Relaxed surfaces of BaLaCuTe3 (Cmcm)

Miller indices refer to the conventional cell with roughly a = 4.5 Å, b = 15.1 Å, c = 11.8 Å. A slab's termination, or an adsorbate's site, needn't be the most stable one. Unless it was free, the lattice is the bulk crystal's, which may come from another functional.

A (130) slab (8 Ba, 8 Cu, 8 La and 24 Te atoms), relaxed in r2SCAN:
48
Lattice="10.1218 0 0 0 11.9574 0 0 0 28.58" pbc="T T F"
Te 3.116 2.989 8.544
Cu 5.679 2.989 8.603
Ba 9.766 2.989 8.664
Te 7.041 0.861 8.885
Te 7.041 5.117 8.885
La 4.042 0.073 9.429
La 4.042 5.906 9.429
Te 0.964 6.807 9.492
Te 0.964 11.13 9.492
Te 4.754 8.968 9.884
Ba 8.355 8.968 10.019
Cu 2.11 8.968 10.538
Cu 2.837 2.989 11.224
Ba 6.806 2.989 11.827
Te 0.164 2.989 11.981
Te 3.998 0.9 12.41
Te 3.998 5.078 12.41
La 0.895 6.002 12.596
La 0.895 11.934 12.596
Te 7.955 6.861 12.853
Te 7.955 11.075 12.853
Te 1.694 8.968 13.29
Ba 5.183 8.968 13.332
Cu 9.171 8.968 13.889
Cu 9.837 2.989 14.691
Ba 3.702 2.989 15.248
Te 7.192 2.989 15.29
Te 0.931 0.883 15.727
Te 0.931 5.096 15.727
La 7.991 0.024 15.984
La 7.991 5.955 15.984
Te 4.887 6.879 16.17
Te 4.887 11.057 16.17
Te 8.721 8.968 16.6
Ba 2.079 8.968 16.753
Cu 6.048 8.968 17.356
Cu 6.776 2.989 18.042
Ba 0.531 2.989 18.561
Te 4.131 2.989 18.696
Te 7.921 0.828 19.088
Te 7.921 5.151 19.088
La 4.844 6.052 19.151
La 4.844 11.885 19.151
Te 1.844 6.84 19.695
Te 1.844 11.096 19.695
Ba 9.241 8.968 19.916
Cu 3.206 8.968 19.977
Te 5.77 8.968 20.036

A (011) slab (6 Ba, 6 Cu, 6 La and 18 Te atoms), relaxed in r2SCAN:
36
Lattice="4.5504 0 0 0 19.1424 0 0 0 30.418" pbc="T T F"
Cu 0 18.755 8.528
Te 2.275 0.937 8.586
Te 0 16.137 8.694
Te 2.275 5.683 9.905
La 2.275 17.446 10.403
Ba 0 2.795 10.5
La 0 7.842 10.547
Te 2.275 10.14 10.491
Ba 0 12.812 10.832
Te 2.275 14.876 12.31
Cu 2.275 5.675 12.525
Te 0 18.586 12.528
Te 2.275 3.12 13.228
Cu 0 16.05 13.282
Te 0 6.917 13.494
Te 0 11.585 14.468
Ba 2.275 18.586 15.118
La 0 4.204 15.209
La 2.275 13.775 15.209
Ba 2.275 8.964 15.3
Te 0 15.965 15.95
Te 0 1.491 16.924
Cu 0 11.5 17.136
Te 2.275 5.288 17.19
Cu 2.275 2.733 17.893
Te 0 8.964 17.89
Te 2.275 12.674 18.108
Ba 0 14.738 19.586
La 0 0.565 19.871
Ba 0 5.612 19.918
Te 2.275 17.41 19.927
La 2.275 10.104 20.015
Te 2.275 2.724 20.513
Te 0 11.413 21.724
Te 2.275 7.471 21.832
Cu 0 8.795 21.89

A (010) slab (4 Ba, 4 Cu, 4 La and 12 Te atoms), relaxed in r2SCAN:
24
Lattice="4.5504 0 0 0 11.9574 0 0 0 30.8082" pbc="T T F"
Ba 0 2.989 8.622
Te 2.275 0.757 9.591
Te 2.275 5.221 9.591
Te 0 8.968 10.583
Cu 2.275 2.989 11.102
La 0 6.153 11.758
La 0 11.783 11.758
Cu 2.275 8.968 12.13
Te 0 2.989 12.55
Te 2.275 6.882 13.849
Te 2.275 11.054 13.849
Ba 2.275 2.989 15.248
Ba 0 8.968 15.561
Te 0 0.904 16.959
Te 0 5.075 16.959
Te 2.275 8.968 18.258
Cu 0 2.989 18.678
La 2.275 0.175 19.051
La 2.275 5.804 19.051
Cu 0 8.968 19.706
Te 2.275 2.989 20.225
Te 0 6.736 21.217
Te 0 11.2 21.217
Ba 2.275 8.968 22.186

A (001) slab (4 Ba, 4 Cu, 4 La and 12 Te atoms), relaxed in r2SCAN:
24
Lattice="4.5504 0 0 0 14.9482 0 0 0 27.7574" pbc="T T F"
Te 2.275 6.597 7.961
Cu 0 7.658 8.674
Ba 0 4.189 8.806
Te 2.275 1.673 9.291
Te 0 9.632 10.288
La 0 14.915 10.736
La 2.275 7.62 11.054
Te 2.275 12.883 11.533
Te 0 5.404 12.042
Te 0 1.072 13.61
Ba 0 11.178 13.592
Cu 2.275 14.496 13.591
Te 2.275 8.546 14.147
Ba 2.275 3.704 14.165
Cu 0 7.022 14.166
Te 2.275 12.878 15.715
Te 0 5.409 16.224
La 0 0.146 16.704
La 2.275 7.441 17.022
Te 2.275 2.158 17.469
Te 0 9.147 18.467
Ba 2.275 11.664 18.952
Cu 2.275 0.184 19.084
Te 0 14.071 19.796
